Relaxed structures: Ccce AuSn4(010) on P42/mnm RuO2(110)

1 cell of AuSn4(010) on 2 of RuO2(110), with [001] along [001]; the film is strained by −3.3% and −4.5% in the plane and +4.8% along its normal. The learned potential PET-MAD placed the film on the substrate, for up to three pairs of terminations. DFT then relaxed up to 6 Å on each side of the interface, with the rest of the substrate held and the rest of the film rigid, and the same atoms of each slab alone.

The interface (4 Au, 32 O, 16 Ru and 16 Sn atoms), relaxed in r2SCAN+rVV10:
68
Lattice="6.2205 0 0 0 6.3195 0 0 0 38.4" pbc="T T F"
O 3.106 0.005 7.3
O 6.216 0.005 7.3
Ru 1.553 0.001 8.392
Ru 4.663 0.001 8.392
O 1.556 1.961 8.424
O 4.666 1.961 8.424
O 1.558 4.363 8.423
O 4.668 4.363 8.423
Ru 0.002 3.162 8.568
Ru 3.112 3.162 8.568
O 0.002 0.001 9.682
O 3.112 0.001 9.682
O 3.109 3.159 10.437
O 6.219 3.159 10.437
Ru 0.001 0.002 11.621
Ru 3.112 0.002 11.621
O 1.556 1.221 11.636
O 4.667 1.221 11.636
O 1.557 5.1 11.638
O 4.667 5.1 11.638
Ru 1.555 3.16 11.651
Ru 4.665 3.16 11.651
O 0 3.16 12.871
O 3.11 3.16 12.871
O 0 0 13.572
O 3.11 0 13.572
Ru 1.554 0 14.811
O 1.555 1.934 14.818
O 4.66 1.932 14.815
Ru 3.108 3.165 14.8
Ru 6.215 3.162 14.796
O 1.55 4.391 14.788
O 4.663 4.39 14.793
Ru 4.663 6.315 14.812
O 0.008 0.004 16.028
O 3.095 6.309 16.023
O 3.098 3.247 16.718
O 6.214 3.215 16.714
Ru 3.155 0.109 17.948
O 4.654 1.351 17.887
Ru 1.537 3.169 17.909
Ru 4.657 3.251 17.928
Ru 6.178 0.102 17.959
O 1.568 1.277 17.97
O 4.68 5.152 17.975
O 1.522 5.149 18.177
O 6.217 3.115 19.226
O 3.068 3.292 19.31
Sn 2.155 5.036 20.297
Au 4.454 0.03 20.551
Sn 0.371 1.616 20.706
Sn 3.254 2.284 21.294
Sn 5.747 4.263 21.588
Sn 0.208 1.773 24.108
Sn 2.486 4.062 24.119
Sn 3.275 0.903 24.197
Sn 5.513 5.028 24.385
Au 4.473 2.888 25.95
Au 1.36 6.044 25.95
Sn 5.528 0.835 27.599
Sn 0.323 3.982 27.642
Sn 3.424 4.95 27.593
Sn 2.403 1.794 27.652
Sn 2.619 0.695 30.421
Sn 0.086 5.074 30.406
Sn 5.405 1.534 30.481
Sn 3.516 4.238 30.466
Au 1.351 2.887 31.151

The strained slab of Ccce AuSn4(010) alone (4 Au and 16 Sn atoms), relaxed in r2SCAN+rVV10:
20
Lattice="6.2205 0 0 0 6.3195 0 0 0 24" pbc="T T F"
Au 4.322 6.077 6.803
Sn 0.06 1.295 7.58
Sn 2.85 1.742 7.637
Sn 5.798 4.091 7.632
Sn 2.366 4.537 7.575
Sn 3.301 0.818 10.407
Sn 5.346 5.023 10.4
Sn 0.181 1.849 10.454
Sn 2.249 3.989 10.452
Au 4.326 2.921 11.999
Au 1.213 6.077 11.999
Sn 5.381 0.868 13.649
Sn 3.277 4.983 13.643
Sn 2.256 1.827 13.701
Sn 0.176 4.015 13.691
Sn 2.471 0.728 16.47
Sn 5.258 1.567 16.53
Sn 3.369 4.27 16.515
Sn 6.16 5.106 16.455
Au 1.204 2.919 17.201
